Relaxed structures from a DFT study of Al substituting for Ti at the (113) twin boundary in C54 TiSi2

They can include metastable forms and reference structures, such as a clean host or a free molecule. Learned potentials proposed many of the starting structures, and made any amorphous part.

A periodic cell (AlSi96Ti47), relaxed in r2SCAN with the first 20 atoms held:
144
Lattice="9.5151 0 0 3.6002 7.5218 0 0 0 28.5201" pbc="T T T"
Si 4.846 6.03 0.62
Si 9.604 6.03 0.62
Si 2.332 2.714 0.798
Si 7.089 2.714 0.798
Si 7.17 7.119 0.988
Si 11.927 7.119 0.988
Ti 4.736 3.611 1.325
Ti 9.494 3.611 1.325
Ti 1.089 0.76 1.959
Ti 5.847 0.76 1.959
Si 5.851 3.106 26.731
Si 10.609 3.106 26.731
Si 4.641 5.986 26.879
Si 9.398 5.986 26.879
Ti 3.598 1.864 27.319
Ti 8.355 1.864 27.319
Si 1.187 0.91 28.019
Si 5.945 0.91 28.019
Ti 2.397 4.916 28.019
Ti 7.155 4.916 28.019
Si 2.35 4.864 2.134
Si 7.109 4.865 2.131
Si 3.525 1.887 2.758
Si 8.282 1.886 2.759
Si 4.795 5.918 3.013
Si 9.556 5.917 3.012
Si 5.934 3.064 3.504
Si 10.691 3.063 3.507
Ti 7.146 7.045 3.667
Ti 11.903 7.043 3.67
Ti 3.54 4.147 4.302
Ti 8.298 4.148 4.299
Si 1.134 0.704 4.495
Si 5.893 0.708 4.491
Si 5.94 5.305 5.117
Si 10.693 5.301 5.119
Si 3.584 1.796 5.263
Si 8.344 1.797 5.263
Si 3.612 6.405 5.838
Si 8.372 6.41 5.83
Ti 5.946 2.938 6.04
Ti 10.707 2.933 6.05
Ti 2.364 0.032 6.63
Ti 7.124 0.03 6.619
Si 3.548 4.09 6.846
Si 8.308 4.102 6.836
Si 4.719 1.18 7.409
Si 9.477 1.169 7.417
Si 5.985 5.195 7.602
Si 10.764 5.188 7.614
Si 7.185 2.282 8.147
Si 2.425 2.282 8.176
Ti 3.59 6.337 8.387
Ti 8.352 6.351 8.375
Ti 4.779 3.426 8.98
Ti 9.532 3.411 8.976
Si 5.948 7.494 9.178
Si 10.708 7.512 9.168
Si 7.151 4.579 9.749
Si 2.379 4.572 9.815
Si 4.821 1.044 9.928
Si 9.574 1.026 9.942
Si 9.648 5.629 10.395
Si 4.822 5.691 10.504
Ti 2.401 2.214 10.725
Ti 7.149 2.233 10.679
Ti 7.172 6.784 11.338
Ti 11.932 6.756 11.33
Si 9.518 3.289 11.481
Si 4.773 3.41 11.548
Si 1.204 0.446 12.142
Si 5.985 0.441 12.089
Si 7.103 4.365 12.315
Si 2.668 4.324 12.505
Si 3.786 1.47 12.636
Si 8.415 1.458 12.633
Al 9.575 5.449 12.91
Ti 4.835 5.618 13.035
Ti 6.017 2.538 13.747
Ti 10.679 2.639 13.76
Si 7.296 6.565 13.796
Si 12.066 6.581 13.801
Si 3.475 1.511 14.89
Si 8.288 1.514 14.894
Si 6.035 4.796 15.063
Si 10.733 4.878 15.107
Si 1.179 0.378 15.208
Si 5.941 0.463 15.399
Ti 3.587 3.96 15.51
Ti 8.381 3.919 15.639
Ti 7.202 6.799 16.246
Ti 11.981 6.798 16.243
Si 5.998 2.687 16.419
Si 10.736 2.664 16.39
Si 4.803 5.64 17.022
Si 9.542 5.685 17.032
Si 3.552 1.627 17.284
Si 8.296 1.624 17.29
Si 2.395 4.482 17.745
Si 7.156 4.494 17.787
Ti 1.195 0.488 17.925
Ti 5.95 0.507 17.983
Ti 4.798 3.389 18.576
Ti 9.561 3.392 18.563
Si 7.212 6.836 18.773
Si 11.97 6.829 18.768
Si 2.402 2.225 19.388
Si 7.17 2.237 19.403
Si 4.761 5.737 19.529
Si 9.517 5.731 19.548
Si 4.733 1.126 20.128
Si 9.502 1.114 20.105
Ti 2.402 4.589 20.304
Ti 7.16 4.593 20.323
Ti 5.987 7.489 20.905
Ti 10.744 7.492 20.901
Si 4.802 3.433 21.12
Si 9.559 3.427 21.112
Si 3.634 6.336 21.689
Si 8.391 6.341 21.696
Si 2.36 2.327 21.887
Si 7.118 2.326 21.893
Si 5.941 5.226 22.447
Si 10.7 5.221 22.439
Ti 4.768 1.17 22.66
Ti 9.526 1.167 22.651
Ti 3.586 4.081 23.264
Ti 8.345 4.08 23.263
Si 2.419 0.01 23.445
Si 7.177 0.005 23.442
Si 5.989 2.913 24.073
Si 10.746 2.911 24.069
Si 3.564 6.447 24.206
Si 8.321 6.445 24.209
Si 3.542 1.808 24.787
Si 8.3 1.807 24.783
Ti 5.994 5.259 24.977
Ti 10.753 5.259 24.975
Ti 1.193 0.704 25.588
Ti 5.951 0.703 25.587
Si 3.61 4.065 25.831
Si 8.368 4.063 25.831
Si 7.151 7.059 26.375
Si 11.908 7.059 26.374

A periodic cell (AlSi96Ti47), relaxed in r2SCAN with the first 20 atoms held:
144
Lattice="9.5151 0 0 3.6002 7.5218 0 0 0 28.5201" pbc="T T T"
Si 4.846 6.03 0.62
Si 9.604 6.03 0.62
Si 2.332 2.714 0.798
Si 7.089 2.714 0.798
Si 7.17 7.119 0.988
Si 11.927 7.119 0.988
Ti 4.736 3.611 1.325
Ti 9.494 3.611 1.325
Ti 1.089 0.76 1.959
Ti 5.847 0.76 1.959
Si 5.851 3.106 26.731
Si 10.609 3.106 26.731
Si 4.641 5.986 26.879
Si 9.398 5.986 26.879
Ti 3.598 1.864 27.319
Ti 8.355 1.864 27.319
Si 1.187 0.91 28.019
Si 5.945 0.91 28.019
Ti 2.397 4.916 28.019
Ti 7.155 4.916 28.019
Si 2.337 4.868 2.135
Si 7.093 4.868 2.135
Si 3.516 1.899 2.766
Si 8.274 1.898 2.764
Si 4.774 5.923 3.015
Si 9.531 5.924 3.015
Si 5.911 3.076 3.515
Si 10.67 3.076 3.515
Ti 7.117 7.057 3.67
Ti 11.875 7.057 3.672
Ti 3.509 4.168 4.314
Ti 8.266 4.167 4.312
Si 1.097 0.723 4.498
Si 5.855 0.724 4.497
Si 5.899 5.328 5.131
Si 10.657 5.328 5.13
Si 3.538 1.818 5.276
Si 8.296 1.818 5.276
Si 8.318 6.438 5.849
Si 3.561 6.437 5.854
Ti 5.894 2.962 6.055
Ti 10.651 2.962 6.055
Ti 2.308 0.062 6.642
Ti 7.064 0.065 6.641
Si 3.488 4.125 6.859
Si 8.243 4.127 6.857
Si 4.658 1.217 7.432
Si 9.414 1.213 7.432
Si 5.924 5.222 7.626
Si 10.677 5.226 7.62
Si 2.348 2.325 8.187
Si 7.103 2.331 8.19
Ti 3.514 6.38 8.403
Ti 8.268 6.386 8.392
Ti 4.692 3.476 9.017
Ti 9.451 3.473 9.007
Si 2.256 0.015 9.188
Si 7.016 0.02 9.183
Si 2.281 4.63 9.798
Si 7.034 4.64 9.81
Si 4.718 1.107 9.944
Si 9.47 1.103 9.946
Si 9.483 5.745 10.531
Si 4.735 5.736 10.56
Ti 2.276 2.275 10.721
Ti 7.04 2.286 10.73
Ti 7.093 6.853 11.317
Ti 11.838 6.854 11.321
Si 4.652 3.479 11.603
Si 9.417 3.486 11.583
Si 1.118 0.454 12.116
Si 5.88 0.49 12.119
Si 2.315 4.473 12.341
Si 7.152 4.453 12.401
Si 3.624 1.56 12.637
Si 8.412 1.559 12.626
Ti 9.384 5.677 13.095
Ti 4.612 5.646 13.154
Ti 10.68 2.597 13.739
Si 6.975 6.747 13.738
Ti 5.898 2.64 13.775
Si 11.695 6.722 13.756
Si 3.526 1.503 14.902
Si 8.332 1.457 14.892
Si 6.186 4.828 14.998
Si 10.846 4.802 15.001
Si 1.212 0.318 15.219
Si 5.936 0.364 15.193
Ti 8.466 3.846 15.641
Al 3.773 3.895 15.678
Ti 7.355 6.738 16.201
Ti 12.141 6.69 16.207
Si 1.235 2.578 16.373
Si 6.207 2.591 16.421
Si 9.699 5.598 17.001
Si 5.001 5.641 17.064
Si 8.384 1.546 17.288
Si 3.632 1.505 17.359
Si 7.271 4.438 17.78
Si 2.446 4.457 17.815
Ti 6.05 0.434 17.921
Ti 1.294 0.46 17.943
Ti 4.898 3.352 18.547
Ti 9.664 3.334 18.555
Si 7.3 6.774 18.764
Si 12.065 6.774 18.766
Si 2.481 2.192 19.419
Si 7.252 2.179 19.399
Si 4.835 5.703 19.547
Si 9.606 5.693 19.527
Si 4.832 1.082 20.101
Si 9.574 1.073 20.114
Ti 2.488 4.556 20.335
Ti 7.232 4.555 20.315
Ti 6.071 7.457 20.907
Ti 10.822 7.458 20.898
Si 4.873 3.401 21.107
Si 9.636 3.396 21.113
Si 3.706 6.317 21.702
Si 8.468 6.309 21.69
Si 2.421 2.291 21.901
Si 7.178 2.293 21.893
Si 6.007 5.201 22.445
Si 10.756 5.202 22.447
Ti 4.819 1.143 22.651
Ti 9.577 1.147 22.662
Ti 3.639 4.061 23.257
Ti 8.398 4.058 23.255
Si 6.063 7.509 23.448
Si 10.82 7.509 23.446
Si 6.033 2.897 24.069
Si 10.79 2.901 24.073
Si 3.598 6.426 24.212
Si 8.356 6.425 24.207
Si 3.58 1.794 24.78
Si 8.336 1.793 24.782
Ti 6.017 5.246 24.981
Ti 10.775 5.247 24.983
Ti 1.222 0.695 25.586
Ti 5.979 0.694 25.585
Si 3.626 4.056 25.83
Si 8.383 4.056 25.829
Si 7.165 7.057 26.372
Si 11.922 7.057 26.377

A periodic cell (AlSi96Ti47), relaxed in r2SCAN with the first 20 atoms held:
144
Lattice="9.5151 0 0 3.6002 7.5218 0 0 0 28.5201" pbc="T T T"
Si 4.846 6.03 0.62
Si 9.604 6.03 0.62
Si 2.332 2.714 0.798
Si 7.089 2.714 0.798
Si 7.17 7.119 0.988
Si 11.927 7.119 0.988
Ti 4.736 3.611 1.325
Ti 9.494 3.611 1.325
Ti 1.089 0.76 1.959
Ti 5.847 0.76 1.959
Si 5.851 3.106 26.731
Si 10.609 3.106 26.731
Si 4.641 5.986 26.879
Si 9.398 5.986 26.879
Ti 3.598 1.864 27.319
Ti 8.355 1.864 27.319
Si 1.187 0.91 28.019
Si 5.945 0.91 28.019
Ti 2.397 4.916 28.019
Ti 7.155 4.916 28.019
Si 2.349 4.868 2.132
Si 7.106 4.868 2.132
Si 3.525 1.895 2.762
Si 8.282 1.895 2.762
Si 4.794 5.924 3.015
Si 9.552 5.924 3.015
Si 5.928 3.074 3.508
Si 10.685 3.075 3.508
Ti 7.142 7.054 3.668
Ti 11.899 7.054 3.668
Ti 3.533 4.164 4.305
Ti 8.291 4.163 4.304
Si 1.13 0.721 4.494
Si 5.888 0.721 4.494
Si 5.933 5.322 5.125
Si 10.689 5.324 5.126
Si 3.577 1.816 5.268
Si 8.335 1.815 5.268
Si 3.599 6.433 5.84
Si 8.357 6.432 5.841
Ti 5.94 2.956 6.048
Ti 10.697 2.958 6.047
Ti 2.352 0.058 6.629
Ti 7.111 0.059 6.633
Si 3.542 4.12 6.847
Si 8.298 4.12 6.846
Si 4.709 1.206 7.422
Si 9.466 1.208 7.422
Si 5.985 5.221 7.619
Si 10.746 5.223 7.621
Si 2.406 2.323 8.171
Si 7.164 2.319 8.174
Ti 3.582 6.378 8.384
Ti 8.339 6.377 8.384
Ti 4.764 3.46 8.992
Ti 9.52 3.464 8.988
Si 2.329 0.015 9.172
Si 7.102 0.011 9.187
Si 2.368 4.635 9.801
Si 7.122 4.629 9.801
Si 4.787 1.092 9.937
Si 9.542 1.092 9.94
Si 4.815 5.731 10.507
Si 9.567 5.741 10.511
Ti 2.36 2.283 10.701
Ti 7.118 2.283 10.705
Ti 7.159 6.834 11.31
Ti 11.918 6.835 11.361
Si 9.519 3.483 11.55
Si 4.739 3.468 11.562
Si 1.198 0.486 12.105
Si 5.966 0.472 12.106
Si 2.514 4.426 12.463
Si 7.288 4.418 12.479
Si 3.716 1.528 12.594
Si 8.49 1.589 12.606
Ti 4.776 5.675 13.032
Ti 9.557 5.671 13.049
Ti 5.956 2.609 13.749
Si 7.199 6.609 13.735
Ti 10.7 2.615 13.753
Si 11.992 6.556 13.88
Si 8.236 1.42 14.851
Si 3.518 1.552 14.868
Si 6.027 4.811 15.02
Si 1.26 0.379 15.141
Si 5.838 0.362 15.11
Si 10.727 4.825 15.071
Ti 8.376 3.859 15.566
Ti 3.579 4 15.572
Ti 7.234 6.763 16.204
Si 5.976 2.634 16.363
Si 10.729 2.626 16.375
Al 12.074 6.716 16.442
Si 4.924 5.573 17.063
Si 9.5 5.57 17.065
Si 3.545 1.585 17.275
Si 8.291 1.652 17.263
Si 2.424 4.333 17.817
Si 7.17 4.419 17.761
Ti 1.193 0.437 17.917
Ti 5.98 0.44 17.889
Ti 4.827 3.338 18.565
Ti 9.574 3.35 18.577
Si 7.221 6.791 18.749
Si 12 6.765 18.897
Si 2.42 2.169 19.396
Si 7.183 2.181 19.399
Si 4.765 5.692 19.538
Si 9.535 5.698 19.559
Si 4.762 1.077 20.094
Si 9.504 1.094 20.113
Ti 2.414 4.544 20.325
Ti 7.172 4.561 20.315
Ti 6 7.452 20.892
Ti 10.749 7.468 20.925
Si 4.821 3.39 21.115
Si 9.575 3.395 21.128
Si 3.642 6.313 21.703
Si 8.396 6.31 21.699
Si 2.369 2.292 21.892
Si 7.127 2.306 21.894
Si 5.949 5.198 22.442
Si 10.702 5.207 22.449
Ti 4.78 1.143 22.647
Ti 9.534 1.146 22.659
Ti 3.594 4.061 23.26
Ti 8.349 4.065 23.264
Si 6.029 7.507 23.442
Si 10.788 7.51 23.459
Si 5.994 2.895 24.074
Si 10.754 2.897 24.074
Si 3.57 6.428 24.214
Si 8.328 6.432 24.211
Si 3.548 1.795 24.778
Si 8.305 1.799 24.785
Ti 5.998 5.246 24.976
Ti 10.758 5.246 24.981
Ti 1.198 0.695 25.586
Ti 5.953 0.697 25.59
Si 3.616 4.057 25.83
Si 8.372 4.059 25.832
Si 7.153 7.055 26.373
Si 11.909 7.055 26.378

A periodic cell (AlSi96Ti47), relaxed in r2SCAN with the first 20 atoms held:
144
Lattice="9.5151 0 0 3.6002 7.5218 0 0 0 28.5201" pbc="T T T"
Si 4.846 6.03 0.62
Si 9.604 6.03 0.62
Si 2.332 2.714 0.798
Si 7.089 2.714 0.798
Si 7.17 7.119 0.988
Si 11.927 7.119 0.988
Ti 4.736 3.611 1.325
Ti 9.494 3.611 1.325
Ti 1.089 0.76 1.959
Ti 5.847 0.76 1.959
Si 5.851 3.106 26.731
Si 10.609 3.106 26.731
Si 4.641 5.986 26.879
Si 9.398 5.986 26.879
Ti 3.598 1.864 27.319
Ti 8.355 1.864 27.319
Si 1.187 0.91 28.019
Si 5.945 0.91 28.019
Ti 2.397 4.916 28.019
Ti 7.155 4.916 28.019
Si 2.344 4.867 2.133
Si 7.103 4.867 2.132
Si 3.522 1.893 2.762
Si 8.28 1.894 2.761
Si 4.787 5.921 3.014
Si 9.546 5.922 3.014
Si 5.924 3.072 3.508
Si 10.681 3.071 3.512
Ti 7.133 7.052 3.668
Ti 11.891 7.051 3.668
Ti 3.526 4.16 4.306
Ti 8.283 4.161 4.303
Si 1.119 0.717 4.496
Si 5.875 0.718 4.493
Si 5.921 5.319 5.125
Si 10.677 5.318 5.123
Si 3.562 1.81 5.269
Si 8.319 1.814 5.264
Si 3.589 6.423 5.841
Si 8.347 6.429 5.84
Ti 5.924 2.953 6.047
Ti 10.681 2.952 6.055
Ti 2.339 0.053 6.636
Ti 7.095 0.055 6.627
Si 8.276 4.12 6.846
Si 3.525 4.112 6.852
Si 4.689 1.204 7.42
Si 9.452 1.194 7.408
Si 5.969 5.205 7.616
Si 10.723 5.217 7.614
Si 2.387 2.309 8.191
Si 7.147 2.315 8.169
Ti 3.563 6.366 8.381
Ti 8.31 6.374 8.383
Ti 4.736 3.45 9.006
Ti 9.497 3.459 8.989
Si 7.061 -0.001 9.168
Si 5.909 7.519 9.182
Si 2.325 4.619 9.79
Si 7.092 4.618 9.803
Si 4.77 1.08 9.941
Si 9.493 1.094 9.906
Si 4.788 5.688 10.511
Si 9.544 5.723 10.506
Ti 2.345 2.259 10.742
Ti 7.107 2.263 10.707
Ti 7.141 6.801 11.327
Ti 11.895 6.827 11.314
Si 9.442 3.468 11.534
Si 4.695 3.458 11.586
Si 1.153 0.372 11.953
Si 5.97 0.45 12.106
Si 2.445 4.423 12.397
Si 7.255 4.391 12.511
Si 3.779 1.465 12.598
Si 8.39 1.513 12.646
Ti 4.703 5.649 13.067
Ti 9.468 5.649 13.072
Al 1.266 2.437 13.641
Ti 5.927 2.595 13.77
Si 11.876 6.548 13.763
Si 7.067 6.623 13.765
Si 8.089 1.42 14.915
Si 3.691 1.473 14.902
Si 10.767 4.729 15.039
Si 6.029 4.811 15.062
Si 5.931 0.307 15.226
Si 1.233 0.326 15.302
Ti 3.638 3.904 15.623
Ti 8.393 3.874 15.564
Ti 7.308 6.748 16.227
Ti 12.049 6.738 16.221
Si 6.029 2.64 16.412
Si 1.288 2.669 16.396
Si 4.862 5.625 17.033
Si 9.623 5.597 17.038
Si 3.567 1.593 17.289
Si 8.358 1.584 17.286
Si 7.211 4.444 17.773
Si 2.435 4.453 17.802
Ti 1.237 0.473 17.931
Ti 5.999 0.458 17.945
Ti 4.839 3.357 18.572
Ti 9.601 3.354 18.582
Si 7.253 6.793 18.766
Si 12.013 6.794 18.77
Si 2.442 2.209 19.398
Si 7.204 2.198 19.394
Si 4.8 5.711 19.539
Si 9.561 5.707 19.541
Si 4.775 1.091 20.108
Si 9.535 1.096 20.115
Ti 2.441 4.571 20.334
Ti 7.198 4.565 20.317
Ti 6.024 7.47 20.901
Ti 10.78 7.469 20.904
Si 4.835 3.405 21.117
Si 9.594 3.41 21.123
Si 3.669 6.325 21.695
Si 8.423 6.319 21.694
Si 2.388 2.305 21.892
Si 7.145 2.305 21.89
Si 5.97 5.206 22.443
Si 10.724 5.21 22.449
Ti 4.792 1.15 22.654
Ti 9.551 1.152 22.659
Ti 3.61 4.068 23.261
Ti 8.366 4.067 23.263
Si 6.039 7.516 23.445
Si 10.798 7.517 23.447
Si 6.008 2.902 24.069
Si 10.767 2.903 24.073
Si 3.58 6.434 24.21
Si 8.338 6.434 24.209
Si 3.56 1.797 24.782
Si 8.317 1.799 24.783
Ti 6.006 5.25 24.979
Ti 10.763 5.251 24.981
Ti 1.206 0.698 25.587
Ti 5.964 0.697 25.587
Si 3.618 4.059 25.831
Si 8.375 4.059 25.832
Si 7.157 7.057 26.374
Si 11.915 7.058 26.374

A periodic cell (AlSi96Ti47), relaxed in r2SCAN with the first 20 atoms held:
144
Lattice="9.5151 0 0 3.6002 7.5218 0 0 0 28.5201" pbc="T T T"
Si 4.846 6.03 0.62
Si 9.604 6.03 0.62
Si 2.332 2.714 0.798
Si 7.089 2.714 0.798
Si 7.17 7.119 0.988
Si 11.927 7.119 0.988
Ti 4.736 3.611 1.325
Ti 9.494 3.611 1.325
Ti 1.089 0.76 1.959
Ti 5.847 0.76 1.959
Si 5.851 3.106 26.731
Si 10.609 3.106 26.731
Si 4.641 5.986 26.879
Si 9.398 5.986 26.879
Ti 3.598 1.864 27.319
Ti 8.355 1.864 27.319
Si 1.187 0.91 28.019
Si 5.945 0.91 28.019
Ti 2.397 4.916 28.019
Ti 7.155 4.916 28.019
Si 2.351 4.867 2.131
Si 7.109 4.864 2.135
Si 3.526 1.887 2.757
Si 8.282 1.89 2.758
Si 4.799 5.921 3.013
Si 9.555 5.918 3.011
Si 5.937 3.065 3.508
Si 10.694 3.068 3.501
Ti 7.148 7.045 3.672
Ti 11.903 7.048 3.667
Ti 3.542 4.154 4.296
Ti 8.298 4.152 4.306
Si 1.133 0.715 4.491
Si 5.891 0.707 4.495
Si 5.936 5.303 5.122
Si 10.695 5.308 5.114
Si 3.588 1.802 5.261
Si 8.339 1.802 5.26
Si 3.615 6.411 5.828
Si 8.375 6.409 5.84
Ti 10.708 2.943 6.04
Ti 5.943 2.934 6.056
Ti 2.36 0.036 6.628
Ti 7.125 0.038 6.62
Si 3.546 4.106 6.838
Si 8.316 4.092 6.852
Si 4.714 1.171 7.421
Si 9.479 1.184 7.398
Si 5.998 5.187 7.616
Si 10.763 5.191 7.604
Si 2.456 2.263 8.105
Si 7.18 2.289 8.173
Ti 8.362 6.335 8.392
Ti 3.601 6.358 8.378
Ti 4.771 3.408 8.983
Ti 9.544 3.421 9.015
Si 5.957 7.422 9.131
Si 10.698 7.492 9.174
Si 2.354 4.635 9.758
Si 7.135 4.588 9.794
Si 4.889 1.005 9.918
Si 9.46 1.026 9.907
Si 4.799 5.696 10.512
Si 9.602 5.686 10.524
Al 2.266 2.257 10.629
Ti 7.122 2.235 10.717
Ti 7.155 6.811 11.324
Ti 11.941 6.758 11.338
Si 4.813 3.444 11.545
Si 9.398 3.468 11.608
Si 5.935 0.458 12.14
Si 1.197 0.425 12.213
Si 7.25 4.393 12.476
Si 3.644 1.547 12.596
Si 8.484 1.484 12.616
Si 2.519 4.433 12.66
Ti 4.792 5.598 13.023
Ti 9.538 5.648 13.046
Ti 5.9 2.598 13.757
Ti 10.688 2.595 13.769
Si 7.207 6.556 13.775
Si 11.999 6.616 13.804
Si 3.49 1.498 14.873
Si 8.25 1.511 14.882
Si 5.992 4.813 15.08
Si 10.762 4.828 15.078
Si 1.168 0.424 15.281
Si 5.933 0.398 15.264
Ti 3.596 3.931 15.579
Ti 8.358 3.935 15.577
Ti 7.228 6.781 16.232
Ti 11.979 6.794 16.253
Si 5.978 2.664 16.395
Si 10.744 2.677 16.406
Si 4.8 5.645 17.032
Si 9.558 5.643 17.042
Si 3.535 1.617 17.275
Si 8.293 1.624 17.285
Si 2.4 4.468 17.776
Si 7.159 4.465 17.774
Ti 1.189 0.487 17.944
Ti 5.948 0.486 17.941
Ti 4.802 3.374 18.575
Ti 9.558 3.378 18.578
Si 7.205 6.823 18.763
Si 11.963 6.821 18.775
Si 2.408 2.217 19.394
Si 7.162 2.218 19.396
Si 4.761 5.722 19.539
Si 9.518 5.724 19.542
Si 4.737 1.106 20.113
Si 9.495 1.108 20.116
Ti 2.402 4.58 20.318
Ti 7.158 4.581 20.318
Ti 5.986 7.479 20.901
Ti 10.743 7.482 20.906
Si 4.801 3.418 21.118
Si 9.559 3.42 21.119
Si 3.633 6.33 21.693
Si 8.389 6.33 21.693
Si 2.36 2.316 21.89
Si 7.118 2.317 21.892
Si 5.939 5.216 22.445
Si 10.698 5.217 22.445
Ti 4.769 1.16 22.655
Ti 9.526 1.16 22.657
Ti 3.584 4.075 23.263
Ti 8.342 4.075 23.263
Si 2.419 0 23.444
Si 7.177 0.001 23.446
Si 5.988 2.907 24.071
Si 10.746 2.907 24.071
Si 3.563 6.441 24.208
Si 8.322 6.441 24.208
Si 3.542 1.803 24.784
Si 8.299 1.803 24.785
Ti 5.995 5.255 24.977
Ti 10.753 5.255 24.977
Ti 1.192 0.701 25.587
Ti 5.95 0.701 25.588
Si 3.611 4.062 25.831
Si 8.369 4.062 25.831
Si 7.15 7.058 26.373
Si 11.908 7.057 26.375

A periodic cell (AlSi96Ti47), relaxed in r2SCAN with the first 20 atoms held:
144
Lattice="9.5151 0 0 3.6002 7.5218 0 0 0 28.5201" pbc="T T T"
Si 4.846 6.03 0.62
Si 9.604 6.03 0.62
Si 2.332 2.714 0.798
Si 7.089 2.714 0.798
Si 7.17 7.119 0.988
Si 11.927 7.119 0.988
Ti 4.736 3.611 1.325
Ti 9.494 3.611 1.325
Ti 1.089 0.76 1.959
Ti 5.847 0.76 1.959
Si 5.851 3.106 26.731
Si 10.609 3.106 26.731
Si 4.641 5.986 26.879
Si 9.398 5.986 26.879
Ti 3.598 1.864 27.319
Ti 8.355 1.864 27.319
Si 1.187 0.91 28.019
Si 5.945 0.91 28.019
Ti 2.397 4.916 28.019
Ti 7.155 4.916 28.019
Si 2.353 4.867 2.133
Si 7.109 4.868 2.131
Si 3.526 1.892 2.76
Si 8.282 1.892 2.759
Si 4.798 5.923 3.014
Si 9.553 5.926 3.012
Si 5.933 3.073 3.505
Si 10.69 3.071 3.504
Ti 7.147 7.051 3.671
Ti 11.905 7.051 3.672
Ti 3.537 4.16 4.307
Ti 8.295 4.163 4.3
Si 1.138 0.716 4.496
Si 5.89 0.722 4.49
Si 5.935 5.32 5.123
Si 10.696 5.313 5.109
Si 3.589 1.805 5.263
Si 8.345 1.814 5.259
Si 3.61 6.424 5.849
Si 8.372 6.428 5.837
Ti 10.712 2.949 6.04
Ti 5.945 2.955 6.046
Ti 2.358 0.051 6.64
Ti 7.123 0.056 6.616
Si 8.304 4.109 6.839
Si 3.555 4.103 6.852
Si 4.719 1.195 7.423
Si 9.468 1.204 7.415
Si 6 5.212 7.621
Si 10.73 5.221 7.586
Si 2.422 2.283 8.168
Si 7.183 2.312 8.16
Ti 3.588 6.372 8.41
Ti 8.366 6.358 8.391
Ti 4.79 3.429 8.993
Ti 9.528 3.452 8.99
Si 7.064 0.029 9.134
Si 2.333 0.002 9.192
Si 2.389 4.508 9.634
Si 7.142 4.597 9.8
Si 9.567 1.095 9.925
Si 4.817 1.062 9.961
Si 4.913 5.656 10.483
Si 9.532 5.687 10.511
Ti 7.122 2.243 10.712
Ti 2.338 2.285 10.733
Al 11.977 6.659 11.183
Ti 7.169 6.811 11.329
Si 4.724 3.448 11.562
Si 9.502 3.445 11.575
Si 1.27 0.481 12.174
Si 5.946 0.474 12.173
Si 7.262 4.392 12.46
Si 3.705 1.516 12.638
Si 8.474 1.492 12.618
Si 2.6 4.298 12.725
Ti 9.542 5.636 13.027
Ti 4.752 5.651 13.039
Si 11.906 6.604 13.703
Ti 5.948 2.607 13.769
Ti 10.678 2.552 13.789
Si 7.209 6.554 13.782
Si 3.475 1.446 14.901
Si 8.248 1.462 14.881
Si 5.99 4.813 15.071
Si 10.779 4.788 15.054
Si 1.162 0.386 15.32
Si 5.941 0.404 15.272
Ti 3.6 3.878 15.593
Ti 8.361 3.899 15.576
Ti 11.991 6.749 16.221
Ti 7.247 6.752 16.244
Si 10.754 2.642 16.424
Si 5.995 2.651 16.405
Si 4.805 5.622 17.03
Si 9.573 5.612 17.033
Si 3.552 1.589 17.291
Si 8.305 1.595 17.282
Si 2.408 4.447 17.779
Si 7.173 4.442 17.775
Ti 5.958 0.46 17.946
Ti 1.2 0.462 17.962
Ti 4.809 3.354 18.577
Ti 9.565 3.356 18.586
Si 7.215 6.797 18.772
Si 11.974 6.8 18.762
Si 2.414 2.2 19.401
Si 7.171 2.198 19.393
Si 4.767 5.703 19.541
Si 9.524 5.705 19.54
Si 4.746 1.089 20.116
Si 9.498 1.092 20.12
Ti 2.408 4.564 20.321
Ti 7.165 4.561 20.32
Ti 5.991 7.465 20.904
Ti 10.75 7.464 20.902
Si 4.808 3.403 21.12
Si 9.564 3.405 21.124
Si 3.639 6.316 21.694
Si 8.396 6.316 21.694
Si 2.367 2.302 21.893
Si 7.122 2.302 21.892
Si 5.943 5.205 22.445
Si 10.702 5.205 22.446
Ti 4.774 1.148 22.659
Ti 9.531 1.148 22.661
Ti 3.589 4.066 23.263
Ti 8.346 4.065 23.265
Si 6.024 7.512 23.447
Si 10.781 7.513 23.446
Si 5.992 2.9 24.07
Si 10.749 2.901 24.072
Si 3.567 6.433 24.21
Si 8.324 6.433 24.209
Si 3.544 1.798 24.784
Si 8.301 1.798 24.785
Ti 5.998 5.248 24.979
Ti 10.755 5.249 24.979
Ti 1.194 0.697 25.587
Ti 5.952 0.697 25.587
Si 3.613 4.059 25.831
Si 8.371 4.059 25.832
Si 7.151 7.056 26.376
Si 11.908 7.055 26.376
